Relaxed surfaces of NaInGeO4 (Pnma)

Miller indices refer to the conventional cell with roughly a = 11.0 Å, b = 6.3 Å, c = 5.2 Å. A slab's termination, or an adsorbate's site, needn't be the most stable one. Unless it was free, the lattice is the bulk crystal's, which may come from another functional.

A (010) slab (8 Ge, 8 In, 8 Na and 32 O atoms), relaxed in r2SCAN:
56
Lattice="5.2019 0 0 0 10.9268 0 0 0 27.3542" pbc="T T F"
Na 0.247 0.024 7.289
O 1.444 8.908 7.694
O 0.944 3.085 7.796
O 1.905 0.507 8.798
Ge 0.187 4.266 8.839
O 0.7 5.944 8.763
O 4.133 9.624 8.769
O 3.667 4.142 8.881
Ge 2.403 9.752 8.889
In 0.151 7.889 9.067
In 2.445 2.496 9.173
Na 2.573 5.564 10.284
O 1.583 9.047 10.334
O 1.05 3.685 10.367
Na 0.004 10.879 10.501
O 3.716 1.882 10.807
O 4.113 7.414 10.772
O 1.453 6.655 12.037
Ge 2.866 1.055 12.144
O 1.145 1.182 12.054
In 5.198 3.033 12.097
O 4.25 4.917 12.121
Ge 4.931 6.52 12.09
In 2.6 8.476 12.147
O 3.534 10.363 12.153
O 4.093 7.386 13.418
O 3.701 1.936 13.45
Na 2.588 5.424 13.627
Na 5.189 0.039 13.727
O 1.1 3.528 13.904
O 1.492 9.004 13.936
O 1.649 0.547 15.233
Ge 0.265 4.409 15.21
O 0.933 6.027 15.201
In 5.201 7.914 15.208
In 2.597 2.431 15.257
O 3.746 4.281 15.3
O 4.054 9.735 15.318
Ge 2.331 9.87 15.264
O 1.115 3.582 16.547
O 1.512 8.976 16.582
Na 2.605 5.511 16.853
O 3.651 1.778 16.987
O 4.184 7.343 17.02
Na 5.174 10.827 17.07
In 5.046 2.967 18.181
In 2.752 8.501 18.287
Ge 2.788 1.198 18.516
O 1.066 1.322 18.473
Ge 5.004 6.638 18.466
O 4.506 4.956 18.556
O 1.532 6.766 18.585
O 3.301 10.446 18.591
O 3.545 2.379 19.558
O 4.045 7.483 19.66
Na 2.848 5.44 20.065

A (010) slab (8 Ge, 8 In, 8 Na and 32 O atoms), relaxed in r2SCAN with the first 22 atoms held:
56
Lattice="5.2019 0 0 0 10.9268 0 0 0 27.1098" pbc="T T F"
Ge 2.869 1.081 12.11
O 1.148 1.193 12.11
In 0.026 3.019 12.11
O 4.305 4.91 12.11
Ge 4.934 6.545 12.11
O 1.453 6.656 12.11
In 2.575 8.482 12.11
O 3.498 10.373 12.11
O 3.725 1.925 13.433
O 4.078 7.388 13.433
Na 0 0 13.677
Na 2.601 5.463 13.677
O 1.124 3.538 13.921
O 1.477 9.002 13.921
O 1.704 0.554 15.244
In 2.627 2.445 15.244
O 3.749 4.271 15.244
Ge 0.268 4.382 15.244
O 0.897 6.017 15.244
In 5.176 7.908 15.244
O 4.054 9.734 15.244
Ge 2.333 9.846 15.244
Na 2.397 5.273 7.19
Na 0.204 10.737 7.19
O 1.104 3.327 7.616
O 1.497 8.79 7.616
O 1.884 0.488 8.561
O 0.717 5.951 8.561
O 3.66 4.156 8.698
O 4.143 9.619 8.698
Ge 0.19 4.274 8.791
Ge 2.411 9.738 8.791
In 2.439 2.431 9.1
In 0.162 7.894 9.1
O 1.014 3.621 10.25
O 1.587 9.084 10.25
Na 2.613 5.39 10.555
Na 5.19 10.853 10.555
O 3.687 1.898 10.718
O 4.116 7.361 10.718
O 1.135 3.508 16.508
O 1.466 8.971 16.508
O 3.707 1.848 16.966
O 4.096 7.311 16.966
Na 2.593 5.352 17.069
Na 0.008 10.816 17.069
In 5.117 2.973 18.285
O 4.512 4.922 18.332
In 2.686 8.436 18.285
O 3.291 10.386 18.332
Ge 2.851 1.144 18.446
O 1.137 1.324 18.425
Ge 4.952 6.607 18.446
O 1.464 6.788 18.425
O 3.698 2.138 19.593
O 4.105 7.602 19.593

A (101) slab (12 Ge, 12 In, 12 Na and 48 O atoms), relaxed in r2SCAN:
84
Lattice="6.2671 0 0 0 12.1019 0 0 0 28.9105" pbc="T T F"
Na 2.826 11.952 7.516
Na 6.214 5.872 7.565
O 1.57 10.226 7.846
O 3.072 3.545 7.96
O 0.197 3.669 7.969
O 4.612 10.765 8.678
In 4.781 2.814 8.875
Ge 1.671 4 8.921
O 4.729 6.729 8.99
O 1.561 5.754 9.193
In 4.653 8.795 9.233
O 3.398 1.042 9.453
O 6.012 1.106 9.531
Ge 1.532 9.905 9.492
Ge 4.729 12.04 9.894
O 0.256 8.762 10.072
O 2.806 8.753 10.099
O 1.608 3.209 10.498
O 4.716 4.097 10.485
Ge 4.7 5.83 10.497
In 1.587 1.122 10.733
In 1.565 7.068 10.847
O 1.542 11.128 10.762
O 4.707 11.413 11.512
O 3.386 6.23 11.627
O 6.014 6.238 11.634
Na 3.123 3.84 12.128
Na 0.061 3.854 12.115
Na 0.05 9.9 12.15
Na 3.065 9.922 12.15
O 0.262 1.447 12.589
O 2.907 1.443 12.586
O 1.564 8.275 12.659
In 4.719 0.513 13.333
O 4.699 8.641 13.387
In 4.707 6.539 13.459
Ge 1.584 1.831 13.731
O 4.718 4.412 13.678
O 1.586 3.576 13.904
O 3.385 10.985 14.236
O 6.028 10.98 14.239
Ge 1.569 7.644 14.255
O 0.251 6.511 14.675
O 2.894 6.516 14.672
Ge 4.702 9.851 14.655
O 4.72 1.818 15.006
O 1.584 0.982 15.233
Ge 4.718 3.563 15.18
O 1.565 8.854 15.523
In 1.573 10.957 15.452
In 1.585 4.881 15.578
O 3.395 3.946 16.322
O 6.041 3.951 16.325
O 4.698 9.22 16.251
Na 3.195 1.54 16.795
Na 6.256 1.554 16.782
Na 3.183 7.595 16.76
Na 6.199 7.574 16.76
O 0.252 11.266 17.284
O 2.88 11.258 17.277
O 1.574 6.083 17.398
O 4.676 6.368 18.148
In 4.698 10.428 18.064
In 4.721 4.272 18.177
O 1.583 1.296 18.425
O 4.742 2.185 18.412
Ge 1.567 11.666 18.413
O 3.39 8.734 18.838
O 5.94 8.743 18.811
Ge 1.595 5.456 19.016
O 2.878 4.287 19.379
Ge 4.666 7.591 19.418
O 0.264 4.351 19.457
In 1.519 8.7 19.678
O 4.694 11.742 19.717
O 1.596 10.766 19.921
Ge 4.805 1.393 19.99
In 1.647 2.579 20.035
O 1.479 6.73 20.233
O 3.33 1.725 20.942
O 6.206 1.849 20.95
O 4.703 7.269 21.065
Na 3.081 11.624 21.345
Na 5.96 5.543 21.394
